Relaxed structures from a DFT study of the reaction Si-H* + SiMe3(NC4H8) → Si-SiMe3* + pyrrolidine (ligand exchange on a hydrogen-ended surface) on Si(100)-(2×1), with one H on each dimer atom

They can include metastable forms and reference structures, such as a clean host or a free molecule. Learned potentials proposed many of the starting structures, and made any amorphous part.

A slab (C7H41NSi57), relaxed in r2SCAN+rVV10 with the first 32 atoms held:
106
Lattice="10.8715 0 0 0 10.8715 0 0 0 27.5" pbc="T T F"
H 0.806 0.806 6.005
H 6.239 0.804 6
H 1.912 1.912 6.005
H 7.35 1.914 6
H 3.524 3.524 6.005
H 8.957 3.522 6
H 4.63 4.63 6.005
H 10.068 4.632 6
H 0.804 6.239 6
H 6.242 6.242 6.005
H 7.348 7.348 6.005
H 1.914 7.35 6
H 3.522 8.957 6
H 8.959 8.959 6.005
H 4.632 10.068 6
H 10.066 10.066 6.005
Si 0 0 6.928
Si 5.436 0 6.928
Si 2.718 2.718 6.928
Si 8.154 2.718 6.928
Si 0 5.436 6.928
Si 5.436 5.436 6.928
Si 2.718 8.154 6.928
Si 8.154 8.154 6.928
Si 4.077 1.359 8.287
Si 9.513 1.359 8.287
Si 1.359 4.077 8.287
Si 6.795 4.077 8.287
Si 4.077 6.795 8.287
Si 9.513 6.795 8.287
Si 1.359 9.513 8.287
Si 6.795 9.513 8.287
Si 8.13 0.025 9.645
Si 5.462 2.693 9.641
Si 10.847 2.741 9.644
Si 8.177 5.412 9.644
Si 2.695 5.459 9.644
Si 0.021 8.133 9.642
Si 5.413 8.176 9.644
Si 2.742 10.848 9.643
Si 1.358 1.357 10.916
Si 4.08 4.074 10.912
Si 6.795 6.793 10.919
Si 9.512 9.515 10.92
Si 6.797 1.363 11.087
Si 9.509 4.074 11.086
Si 1.354 6.796 11.08
Si 4.079 9.514 11.083
Si 0 0.002 12.237
Si 2.721 2.716 12.224
Si 5.439 5.427 12.233
Si 8.151 8.156 12.234
Si 5.438 0.003 12.485
Si 8.153 2.719 12.497
Si 10.866 5.437 12.481
Si 2.714 8.156 12.477
Si 9.59 1.279 13.736
Si 4 1.437 13.722
Si 1.437 4.001 13.709
Si 6.718 4.155 13.744
Si 4.145 6.714 13.707
Si 9.431 6.872 13.725
Si 6.873 9.443 13.729
Si 1.285 9.589 13.726
Si 2.215 0.508 14.944
Si 0.518 2.216 14.935
Si 4.917 3.227 14.947
Si 3.217 4.931 14.935
Si 7.635 5.962 14.95
Si 5.922 7.653 14.923
Si 10.369 8.656 14.941
Si 8.667 10.357 14.957
H 2.595 0.134 16.341
H 0.165 2.624 16.324
H 5.264 2.845 16.347
H 2.83 5.307 16.329
H 5.5 8.021 16.306
H 10.75 8.275 16.335
H 8.005 5.623 16.354
H 8.325 10.707 16.369
H 8.331 2.391 16.561
H 6.234 0.403 17.213
C 8.3 2.836 17.559
H 8.989 3.684 17.568
H 7.294 3.234 17.714
H 10.654 0.416 17.827
H 7.093 8.598 17.789
H 4.854 9.555 18.154
C 6.301 0.324 18.312
N 7.698 0.252 18.747
C 10.508 0.991 18.745
H 5.779 1.196 18.724
H 0.346 1.822 18.733
C 6.862 8.925 18.807
C 5.675 9.885 18.793
Si 8.749 1.611 18.897
H 8.975 9.453 19.006
C 7.99 9.811 19.323
H 6.699 8.038 19.42
H 10.774 0.349 19.588
H 5.286 10.005 19.808
H 7.985 9.829 20.425
C 8.57 2.475 20.553
H 9.244 3.333 20.63
H 7.551 2.842 20.697
H 8.799 1.8 21.381

A slab (C7H41NSi57), relaxed in r2SCAN+rVV10 with the first 32 atoms held:
106
Lattice="10.8715 0 0 0 10.8715 0 0 0 27.5" pbc="T T F"
H 0.806 0.806 6.005
H 6.239 0.804 6
H 1.912 1.912 6.005
H 7.35 1.914 6
H 3.524 3.524 6.005
H 8.957 3.522 6
H 4.63 4.63 6.005
H 10.068 4.632 6
H 0.804 6.239 6
H 6.242 6.242 6.005
H 7.348 7.348 6.005
H 1.914 7.35 6
H 3.522 8.957 6
H 8.959 8.959 6.005
H 4.632 10.068 6
H 10.066 10.066 6.005
Si 0 0 6.928
Si 5.436 0 6.928
Si 2.718 2.718 6.928
Si 8.154 2.718 6.928
Si 0 5.436 6.928
Si 5.436 5.436 6.928
Si 2.718 8.154 6.928
Si 8.154 8.154 6.928
Si 4.077 1.359 8.287
Si 9.513 1.359 8.287
Si 1.359 4.077 8.287
Si 6.795 4.077 8.287
Si 4.077 6.795 8.287
Si 9.513 6.795 8.287
Si 1.359 9.513 8.287
Si 6.795 9.513 8.287
Si 8.131 0.023 9.644
Si 5.462 2.691 9.64
Si 10.848 2.741 9.644
Si 8.177 5.413 9.643
Si 2.694 5.459 9.643
Si 0.02 8.133 9.643
Si 5.413 8.177 9.644
Si 2.741 10.848 9.643
Si 1.359 1.357 10.917
Si 4.08 4.073 10.909
Si 6.796 6.795 10.919
Si 9.511 9.514 10.922
Si 6.796 1.359 11.086
Si 9.511 4.077 11.085
Si 1.355 6.797 11.081
Si 4.077 9.514 11.084
Si 0.001 0.001 12.238
Si 2.723 2.717 12.226
Si 5.439 5.426 12.225
Si 8.149 8.157 12.24
Si 5.437 0 12.487
Si 8.155 2.718 12.489
Si 10.868 5.44 12.484
Si 2.712 8.155 12.48
Si 9.59 1.283 13.731
Si 4.002 1.436 13.724
Si 1.439 4.002 13.71
Si 6.72 4.154 13.731
Si 4.148 6.71 13.701
Si 9.433 6.875 13.731
Si 6.868 9.441 13.736
Si 1.282 9.589 13.732
Si 2.215 0.509 14.946
Si 0.518 2.217 14.932
Si 4.926 3.227 14.943
Si 3.223 4.93 14.935
Si 7.638 5.952 14.946
Si 5.922 7.639 14.926
Si 10.359 8.667 14.951
Si 8.657 10.372 14.957
H 2.593 0.139 16.343
H 0.168 2.624 16.321
H 5.297 2.851 16.341
H 2.843 5.315 16.327
H 8.005 5.596 16.347
H 5.492 7.977 16.311
H 10.737 8.287 16.347
H 8.288 10.758 16.353
H 8.425 2.589 16.794
H 5.74 10.3 17.069
H 7.323 8.711 17.627
H 10.635 0.328 17.701
C 8.537 2.982 17.809
H 9.31 3.754 17.786
H 7.599 3.473 18.082
H 6.14 1.504 18.155
C 5.813 10.196 18.154
C 6.867 9.129 18.527
H 4.816 9.954 18.526
H 0.554 1.607 18.627
C 10.637 0.85 18.662
C 6.352 0.628 18.77
N 7.784 0.398 18.878
Si 8.978 1.634 19.029
H 6.445 8.298 19.093
H 8.938 9.527 19.161
C 7.926 9.897 19.336
H 0.044 0.129 19.434
H 5.89 0.792 19.759
H 7.715 9.803 20.415
C 9.047 2.394 20.742
H 9.814 3.17 20.805
H 8.092 2.853 21.009
H 9.276 1.642 21.501

A slab (C7H41NSi57), relaxed in r2SCAN+rVV10 with the first 32 atoms held:
106
Lattice="10.8715 0 0 0 10.8715 0 0 0 27.5" pbc="T T F"
H 0.806 0.806 6.005
H 6.239 0.804 6
H 1.912 1.912 6.005
H 7.35 1.914 6
H 3.524 3.524 6.005
H 8.957 3.522 6
H 4.63 4.63 6.005
H 10.068 4.632 6
H 0.804 6.239 6
H 6.242 6.242 6.005
H 7.348 7.348 6.005
H 1.914 7.35 6
H 3.522 8.957 6
H 8.959 8.959 6.005
H 4.632 10.068 6
H 10.066 10.066 6.005
Si 0 0 6.928
Si 5.436 0 6.928
Si 2.718 2.718 6.928
Si 8.154 2.718 6.928
Si 0 5.436 6.928
Si 5.436 5.436 6.928
Si 2.718 8.154 6.928
Si 8.154 8.154 6.928
Si 4.077 1.359 8.287
Si 9.513 1.359 8.287
Si 1.359 4.077 8.287
Si 6.795 4.077 8.287
Si 4.077 6.795 8.287
Si 9.513 6.795 8.287
Si 1.359 9.513 8.287
Si 6.795 9.513 8.287
Si 8.13 0.025 9.643
Si 5.459 2.695 9.644
Si 10.847 2.741 9.643
Si 8.176 5.412 9.643
Si 2.696 5.458 9.644
Si 0.023 8.131 9.643
Si 5.413 8.175 9.644
Si 2.742 10.848 9.642
Si 1.359 1.359 10.914
Si 4.079 4.077 10.92
Si 6.793 6.791 10.918
Si 9.512 9.514 10.916
Si 6.796 1.361 11.086
Si 9.509 4.075 11.084
Si 1.359 6.794 11.083
Si 4.078 9.513 11.082
Si 0.002 0.001 12.23
Si 2.716 2.717 12.231
Si 5.44 5.43 12.241
Si 8.151 8.154 12.229
Si 5.435 0.002 12.484
Si 8.151 2.72 12.492
Si 10.869 5.433 12.481
Si 2.72 8.153 12.48
Si 9.594 1.284 13.724
Si 3.998 1.435 13.723
Si 1.431 3.999 13.722
Si 6.718 4.151 13.746
Si 4.153 6.72 13.723
Si 9.434 6.87 13.717
Si 6.869 9.436 13.723
Si 1.286 9.588 13.719
Si 2.212 0.504 14.941
Si 0.512 2.207 14.946
Si 4.911 3.227 14.947
Si 3.216 4.934 14.939
Si 7.648 5.952 14.948
Si 5.94 7.649 14.943
Si 10.371 8.653 14.934
Si 8.673 10.354 14.924
H 2.585 0.126 16.336
H 0.149 2.58 16.345
H 5.246 2.847 16.35
H 2.838 5.31 16.334
H 8.037 5.606 16.345
H 5.561 8.023 16.339
H 10.741 8.282 16.333
H 8.309 10.721 16.318
H 7.962 2.216 16.683
H 5.939 0.647 17.147
C 8.038 2.771 17.623
H 8.963 3.352 17.582
H 7.203 3.473 17.664
H 6.616 9.992 17.735
C 6.018 0.001 18.028
H 4.238 9.592 17.966
H 9.639 10.825 18.219
H 3.956 0.377 18.531
C 4.661 10.412 18.548
C 9.601 0.606 19.095
H 10.496 1.236 19.074
Si 8.044 1.656 19.125
N 6.595 0.721 19.16
H 5.476 9.043 19.999
C 4.997 10.026 19.987
H 9.666 10.842 19.982
C 6 0.233 20.415
H 4.128 9.983 20.643
C 8.068 2.694 20.679
H 7.186 3.334 20.745
H 8.952 3.337 20.693
H 5.496 1.052 20.944
H 6.75 10.693 21.102
H 8.1 2.077 21.58

A slab (C7H41NSi57), relaxed in r2SCAN+rVV10 with the first 32 atoms held:
106
Lattice="10.8715 0 0 0 10.8715 0 0 0 27.5" pbc="T T F"
H 0.806 0.806 6.006
H 6.239 0.804 6
H 1.912 1.912 6.006
H 7.35 1.914 6
H 3.524 3.524 6.006
H 8.957 3.522 6
H 4.63 4.63 6.006
H 10.068 4.632 6
H 0.804 6.239 6
H 6.242 6.242 6.006
H 7.348 7.348 6.006
H 1.914 7.35 6
H 3.522 8.957 6
H 8.959 8.959 6.006
H 4.632 10.068 6
H 10.066 10.066 6.006
Si 0 0 6.928
Si 5.436 0 6.928
Si 2.718 2.718 6.928
Si 8.154 2.718 6.928
Si 0 5.436 6.928
Si 5.436 5.436 6.928
Si 2.718 8.154 6.928
Si 8.154 8.154 6.928
Si 4.077 1.359 8.287
Si 9.513 1.359 8.287
Si 1.359 4.077 8.287
Si 6.795 4.077 8.287
Si 4.077 6.795 8.287
Si 9.513 6.795 8.287
Si 1.359 9.513 8.287
Si 6.795 9.513 8.287
Si 8.13 0.024 9.645
Si 5.459 2.695 9.645
Si 10.848 2.741 9.642
Si 8.176 5.413 9.643
Si 2.696 5.459 9.645
Si 0.023 8.131 9.644
Si 5.412 8.177 9.643
Si 2.744 10.848 9.642
Si 1.362 1.359 10.912
Si 4.079 4.078 10.921
Si 6.793 6.795 10.917
Si 9.512 9.513 10.918
Si 6.794 1.36 11.087
Si 9.51 4.075 11.082
Si 1.36 6.795 11.084
Si 4.08 9.514 11.085
Si 0.008 0 12.228
Si 2.716 2.717 12.231
Si 5.439 5.435 12.238
Si 8.147 8.157 12.231
Si 5.437 0 12.491
Si 8.153 2.719 12.488
Si 10.869 5.434 12.479
Si 2.722 8.156 12.484
Si 9.595 1.279 13.715
Si 3.995 1.434 13.726
Si 1.431 4 13.721
Si 6.719 4.153 13.737
Si 4.157 6.723 13.727
Si 9.43 6.867 13.712
Si 6.875 9.44 13.736
Si 1.287 9.588 13.725
Si 0.504 2.211 14.942
Si 4.913 3.23 14.939
Si 3.216 4.936 14.937
Si 10.365 8.649 14.927
Si 8.677 10.366 14.943
Si 2.209 0.507 14.95
Si 7.65 5.946 14.95
Si 5.946 7.649 14.953
H 2.589 0.131 16.345
H 0.122 2.596 16.335
H 5.26 2.854 16.338
H 2.835 5.312 16.333
H 8.041 5.576 16.344
H 5.567 8.021 16.349
H 10.744 8.237 16.311
H 8.354 10.784 16.339
H 5.984 0.183 16.855
H 7.92 2.677 17.027
H 0.065 10.201 17.588
C 5.77 0.293 17.922
H 8.259 9.096 17.893
H 4.843 0.864 18.017
C 7.614 2.79 18.071
H 6.768 3.48 18.097
H 10.135 1.484 18.29
H 5.582 10.166 18.326
H 8.437 3.266 18.611
C 10.812 10.312 18.669
N 8.566 0.139 18.755
Si 7.164 1.143 18.837
H 10.265 8.183 18.825
C 8.547 9.548 18.856
C 9.925 0.645 18.959
H 0.931 10.393 19.118
C 9.982 9.157 19.227
H 7.829 9.191 19.603
H 10.09 0.995 19.991
H 10.091 9.118 20.314
C 6.612 1.436 20.605
H 5.732 2.084 20.65
H 6.354 0.497 21.102
H 7.402 1.912 21.191

A slab (C3H32Si57), relaxed in r2SCAN+rVV10 with the first 32 atoms held:
92
Lattice="10.8715 0 0 0 10.8715 0 0 0 27.5" pbc="T T F"
H 0.806 0.806 6.005
H 6.239 0.804 6
H 1.912 1.912 6.005
H 7.35 1.914 6
H 3.524 3.524 6.005
H 8.957 3.522 6
H 4.63 4.63 6.005
H 10.068 4.632 6
H 0.804 6.239 6
H 6.242 6.242 6.005
H 7.348 7.348 6.005
H 1.914 7.35 6
H 3.522 8.957 6
H 8.959 8.959 6.005
H 4.632 10.068 6
H 10.066 10.066 6.005
Si 0 0 6.928
Si 5.436 0 6.928
Si 2.718 2.718 6.928
Si 8.154 2.718 6.928
Si 0 5.436 6.928
Si 5.436 5.436 6.928
Si 2.718 8.154 6.928
Si 8.154 8.154 6.928
Si 4.077 1.359 8.287
Si 9.513 1.359 8.287
Si 1.359 4.077 8.287
Si 6.795 4.077 8.287
Si 4.077 6.795 8.287
Si 9.513 6.795 8.287
Si 1.359 9.513 8.287
Si 6.795 9.513 8.287
Si 8.131 0.022 9.643
Si 5.463 2.69 9.641
Si 10.848 2.742 9.645
Si 8.177 5.413 9.643
Si 2.694 5.459 9.642
Si 0.021 8.133 9.643
Si 5.412 8.177 9.645
Si 2.741 10.849 9.643
Si 1.358 1.357 10.917
Si 4.08 4.073 10.908
Si 6.797 6.796 10.918
Si 9.511 9.514 10.921
Si 6.797 1.356 11.086
Si 9.51 4.078 11.087
Si 1.357 6.797 11.08
Si 4.076 9.515 11.087
Si 10.868 0.003 12.237
Si 2.723 2.717 12.224
Si 5.436 5.43 12.223
Si 8.15 8.158 12.239
Si 8.157 2.712 12.489
Si 10.868 5.444 12.483
Si 2.71 8.157 12.482
Si 5.442 10.868 12.49
Si 9.582 1.27 13.737
Si 4.004 1.436 13.721
Si 1.437 4.003 13.706
Si 6.717 4.15 13.721
Si 4.15 6.716 13.705
Si 9.437 6.882 13.731
Si 6.883 9.444 13.739
Si 1.271 9.588 13.731
Si 2.215 0.506 14.935
Si 0.521 2.212 14.923
Si 4.916 3.237 14.937
Si 3.217 4.937 14.929
Si 7.648 5.939 14.935
Si 5.941 7.632 14.923
Si 10.342 8.684 14.96
Si 8.631 10.395 15.017
H 2.588 0.138 16.335
H 0.206 2.613 16.325
H 5.277 2.877 16.34
H 2.838 5.316 16.323
H 8.015 5.565 16.335
H 5.538 7.944 16.325
H 10.746 8.28 16.341
H 5.506 0.314 16.527
H 7.847 2.652 16.491
Si 7.921 0.244 17.167
C 8.218 2.087 17.35
C 6.085 10.797 17.369
H 9.276 2.319 17.469
H 5.863 9.734 17.463
H 7.688 2.451 18.236
H 5.728 0.429 18.273
H 8.717 9.106 18.4
H 9.954 10.363 18.386
C 8.881 10.183 18.478
H 8.57 10.5 19.478

A slab (C3H32Si57), relaxed in r2SCAN+rVV10 with the first 32 atoms held:
92
Lattice="10.8715 0 0 0 10.8715 0 0 0 27.5" pbc="T T F"
H 0.806 0.806 6.005
H 6.239 0.804 6
H 1.912 1.912 6.005
H 7.35 1.914 6
H 3.524 3.524 6.005
H 8.957 3.522 6
H 4.63 4.63 6.005
H 10.068 4.632 6
H 0.804 6.239 6
H 6.242 6.242 6.005
H 7.348 7.348 6.005
H 1.914 7.35 6
H 3.522 8.957 6
H 8.959 8.959 6.005
H 4.632 10.068 6
H 10.066 10.066 6.005
Si 0 0 6.928
Si 5.436 0 6.928
Si 2.718 2.718 6.928
Si 8.154 2.718 6.928
Si 0 5.436 6.928
Si 5.436 5.436 6.928
Si 2.718 8.154 6.928
Si 8.154 8.154 6.928
Si 4.077 1.359 8.287
Si 9.513 1.359 8.287
Si 1.359 4.077 8.287
Si 6.795 4.077 8.287
Si 4.077 6.795 8.287
Si 9.513 6.795 8.287
Si 1.359 9.513 8.287
Si 6.795 9.513 8.287
Si 8.131 0.023 9.644
Si 5.463 2.691 9.643
Si 10.845 2.742 9.642
Si 8.175 5.414 9.645
Si 2.695 5.459 9.642
Si 0.02 8.133 9.644
Si 5.413 8.176 9.644
Si 2.744 10.848 9.642
Si 1.358 1.358 10.91
Si 4.081 4.075 10.91
Si 6.796 6.798 10.923
Si 9.51 9.513 10.923
Si 6.798 1.358 11.088
Si 9.505 4.073 11.086
Si 1.356 6.795 11.079
Si 4.083 9.516 11.085
Si 0.002 0.003 12.231
Si 2.717 2.718 12.218
Si 5.439 5.428 12.231
Si 8.146 8.164 12.246
Si 8.155 2.711 12.499
Si 10.862 5.439 12.476
Si 2.717 8.156 12.474
Si 5.446 10.869 12.493
Si 9.591 1.265 13.735
Si 3.997 1.436 13.711
Si 1.431 4.003 13.702
Si 6.713 4.148 13.739
Si 4.152 6.721 13.705
Si 9.43 6.872 13.724
Si 1.281 9.585 13.717
Si 6.886 9.452 13.759
Si 2.217 0.5 14.93
Si 0.525 2.208 14.924
Si 4.891 3.239 14.931
Si 3.204 4.946 14.922
Si 7.641 5.944 14.947
Si 5.932 7.643 14.937
Si 10.361 8.662 14.936
Si 8.665 10.38 15.019
H 2.597 0.132 16.328
H 0.204 2.599 16.328
H 5.202 2.869 16.343
H 2.825 5.32 16.317
H 8.019 5.575 16.345
H 5.518 7.979 16.33
H 10.773 8.248 16.312
H 7.265 2.405 16.616
H 8.979 2.595 16.99
Si 8.283 0.217 17.248
C 8.064 2.077 17.281
H 5.863 10.514 17.376
H 10.699 0.204 17.858
H 6.85 9.183 17.982
C 6.755 10.27 17.958
H 7.804 2.4 18.294
H 9.933 9.554 18.321
C 9.788 10.634 18.27
H 6.593 10.617 18.983
H 9.669 0.137 19.291

A slab (C3H32Si57), relaxed in r2SCAN+rVV10 with the first 32 atoms held:
92
Lattice="10.8715 0 0 0 10.8715 0 0 0 27.5" pbc="T T F"
H 0.806 0.806 6.005
H 6.239 0.804 6
H 1.912 1.912 6.005
H 7.35 1.914 6
H 3.524 3.524 6.005
H 8.957 3.522 6
H 4.63 4.63 6.005
H 10.068 4.632 6
H 0.804 6.239 6
H 6.242 6.242 6.005
H 7.348 7.348 6.005
H 1.914 7.35 6
H 3.522 8.957 6
H 8.959 8.959 6.005
H 4.632 10.068 6
H 10.066 10.066 6.005
Si 0 0 6.928
Si 5.436 0 6.928
Si 2.718 2.718 6.928
Si 8.154 2.718 6.928
Si 0 5.436 6.928
Si 5.436 5.436 6.928
Si 2.718 8.154 6.928
Si 8.154 8.154 6.928
Si 4.077 1.359 8.287
Si 9.513 1.359 8.287
Si 1.359 4.077 8.287
Si 6.795 4.077 8.287
Si 4.077 6.795 8.287
Si 9.513 6.795 8.287
Si 1.359 9.513 8.287
Si 6.795 9.513 8.287
Si 8.131 0.022 9.644
Si 5.463 2.691 9.642
Si 10.849 2.741 9.645
Si 8.177 5.41 9.642
Si 2.695 5.459 9.642
Si 0.021 8.133 9.643
Si 5.411 8.179 9.644
Si 2.74 10.85 9.645
Si 1.356 1.357 10.922
Si 4.079 4.073 10.909
Si 6.796 6.795 10.912
Si 9.512 9.514 10.922
Si 6.796 1.355 11.087
Si 9.511 4.074 11.086
Si 1.359 6.798 11.08
Si 4.078 9.518 11.087
Si 10.863 0.005 12.244
Si 2.724 2.716 12.228
Si 5.436 5.434 12.22
Si 8.151 8.152 12.232
Si 8.156 2.709 12.489
Si 10.87 5.441 12.478
Si 2.712 8.161 12.482
Si 5.441 10.869 12.495
Si 9.575 1.27 13.749
Si 4.004 1.44 13.732
Si 1.436 4.003 13.707
Si 6.718 4.153 13.713
Si 4.151 6.719 13.705
Si 9.44 6.878 13.724
Si 6.887 9.436 13.733
Si 1.276 9.593 13.731
Si 2.21 0.512 14.944
Si 0.512 2.219 14.931
Si 4.92 3.251 14.936
Si 3.214 4.942 14.927
Si 7.653 5.935 14.93
Si 5.947 7.628 14.923
Si 10.351 8.675 14.951
Si 8.635 10.376 15.016
H 2.581 0.141 16.343
H 5.575 0.558 16.308
H 0.18 2.632 16.326
H 5.294 2.917 16.342
H 2.838 5.322 16.322
H 8.02 5.559 16.33
H 5.558 7.941 16.33
H 10.753 8.267 16.331
H 8.205 2.497 17.005
C 5.981 0.048 17.184
Si 7.858 0.034 17.194
H 5.576 9.908 17.195
C 8.475 1.721 17.726
H 9.559 1.74 17.846
H 5.61 0.573 18.069
H 8.143 8.593 18.062
C 8.459 9.588 18.384
H 9.547 9.582 18.465
H 8.023 1.987 18.687
H 8.045 9.763 19.382

A slab (C3H32Si57), relaxed in r2SCAN+rVV10 with the first 32 atoms held:
92
Lattice="10.8715 0 0 0 10.8715 0 0 0 27.5" pbc="T T F"
H 0.806 0.806 6.006
H 6.239 0.804 6
H 1.912 1.912 6.006
H 7.35 1.914 6
H 3.524 3.524 6.006
H 8.957 3.522 6
H 4.63 4.63 6.006
H 10.068 4.632 6
H 0.804 6.239 6
H 6.242 6.242 6.006
H 7.348 7.348 6.006
H 1.914 7.35 6
H 3.522 8.957 6
H 8.959 8.959 6.006
H 4.632 10.068 6
H 10.066 10.066 6.006
Si 0 0 6.928
Si 5.436 0 6.928
Si 2.718 2.718 6.928
Si 8.154 2.718 6.928
Si 0 5.436 6.928
Si 5.436 5.436 6.928
Si 2.718 8.154 6.928
Si 8.154 8.154 6.928
Si 4.077 1.359 8.287
Si 9.513 1.359 8.287
Si 1.359 4.077 8.287
Si 6.795 4.077 8.287
Si 4.077 6.795 8.287
Si 9.513 6.795 8.287
Si 1.359 9.513 8.287
Si 6.795 9.513 8.287
Si 8.131 0.023 9.644
Si 5.463 2.691 9.641
Si 10.848 2.742 9.645
Si 8.177 5.413 9.643
Si 2.694 5.46 9.642
Si 0.021 8.133 9.643
Si 5.412 8.178 9.645
Si 2.741 10.849 9.644
Si 1.357 1.357 10.918
Si 4.08 4.074 10.908
Si 6.797 6.797 10.918
Si 9.512 9.514 10.921
Si 6.797 1.357 11.086
Si 9.51 4.078 11.087
Si 1.357 6.797 11.08
Si 4.076 9.516 11.087
Si 10.868 0.003 12.238
Si 2.723 2.718 12.223
Si 5.436 5.431 12.223
Si 8.151 8.158 12.238
Si 8.157 2.712 12.49
Si 10.868 5.445 12.483
Si 2.71 8.158 12.483
Si 5.442 10.869 12.49
Si 9.582 1.27 13.738
Si 4.004 1.437 13.721
Si 1.437 4.004 13.705
Si 6.717 4.15 13.721
Si 4.15 6.717 13.705
Si 9.437 6.883 13.731
Si 6.884 9.444 13.738
Si 1.271 9.589 13.731
Si 2.215 0.506 14.935
Si 0.521 2.213 14.923
Si 4.915 3.239 14.936
Si 3.216 4.938 14.928
Si 7.648 5.939 14.935
Si 5.941 7.633 14.923
Si 10.342 8.684 14.961
Si 8.631 10.395 15.017
H 2.588 0.14 16.335
H 0.208 2.613 16.325
H 5.275 2.88 16.34
H 2.838 5.316 16.323
H 8.015 5.566 16.335
H 5.54 7.946 16.325
H 10.745 8.28 16.342
H 5.5 0.315 16.473
H 7.839 2.655 16.466
Si 7.903 0.254 17.158
C 8.207 2.096 17.33
C 6.062 10.816 17.334
H 9.266 2.325 17.447
H 5.835 9.756 17.448
H 5.689 0.469 18.219
H 7.679 2.471 18.212
H 8.672 9.118 18.413
H 9.914 10.371 18.414
C 8.839 10.195 18.488
H 8.512 10.519 19.48

A slab (C3H32Si57), relaxed in r2SCAN+rVV10 with the first 32 atoms held:
92
Lattice="10.8715 0 0 0 10.8715 0 0 0 27.5" pbc="T T F"
H 0.806 0.806 6.005
H 6.239 0.804 6
H 1.912 1.912 6.005
H 7.35 1.914 6
H 3.524 3.524 6.005
H 8.957 3.522 6
H 4.63 4.63 6.005
H 10.068 4.632 6
H 0.804 6.239 6
H 6.242 6.242 6.005
H 7.348 7.348 6.005
H 1.914 7.35 6
H 3.522 8.957 6
H 8.959 8.959 6.005
H 4.632 10.068 6
H 10.066 10.066 6.005
Si 0 0 6.928
Si 5.436 0 6.928
Si 2.718 2.718 6.928
Si 8.154 2.718 6.928
Si 0 5.436 6.928
Si 5.436 5.436 6.928
Si 2.718 8.154 6.928
Si 8.154 8.154 6.928
Si 4.077 1.359 8.287
Si 9.513 1.359 8.287
Si 1.359 4.077 8.287
Si 6.795 4.077 8.287
Si 4.077 6.795 8.287
Si 9.513 6.795 8.287
Si 1.359 9.513 8.287
Si 6.795 9.513 8.287
Si 8.131 0.022 9.644
Si 5.463 2.691 9.641
Si 10.848 2.742 9.645
Si 8.177 5.411 9.643
Si 2.694 5.459 9.642
Si 0.021 8.133 9.643
Si 5.411 8.178 9.645
Si 2.74 10.849 9.644
Si 1.357 1.357 10.92
Si 4.08 4.074 10.908
Si 6.797 6.796 10.915
Si 9.512 9.514 10.921
Si 6.796 1.356 11.086
Si 9.511 4.077 11.086
Si 1.358 6.797 11.08
Si 4.076 9.516 11.087
Si 10.865 0.004 12.241
Si 2.724 2.717 12.225
Si 5.436 5.433 12.222
Si 8.151 8.155 12.235
Si 8.157 2.711 12.488
Si 10.869 5.443 12.481
Si 2.71 8.16 12.483
Si 5.441 10.869 12.492
Si 9.577 1.27 13.743
Si 4.004 1.439 13.726
Si 1.437 4.003 13.706
Si 6.718 4.151 13.716
Si 4.15 6.718 13.706
Si 9.439 6.881 13.729
Si 6.885 9.439 13.734
Si 1.272 9.591 13.732
Si 2.212 0.511 14.94
Si 0.516 2.217 14.927
Si 4.92 3.244 14.937
Si 3.216 4.939 14.928
Si 7.65 5.937 14.932
Si 5.944 7.63 14.923
Si 10.345 8.681 14.959
Si 8.63 10.387 15.017
H 2.584 0.143 16.339
H 5.511 0.415 16.301
H 0.194 2.626 16.324
H 5.29 2.898 16.342
H 2.838 5.318 16.323
H 8.016 5.563 16.333
H 5.551 7.939 16.328
H 10.748 8.276 16.34
H 8.032 2.611 16.675
C 5.978 0.018 17.205
Si 7.848 0.167 17.163
H 5.661 9.853 17.314
C 8.314 1.951 17.499
H 9.385 2.067 17.667
H 5.582 0.587 18.052
H 8.338 8.874 18.284
H 7.79 2.3 18.395
C 8.59 9.92 18.471
H 9.679 10 18.5
H 8.203 10.187 19.458
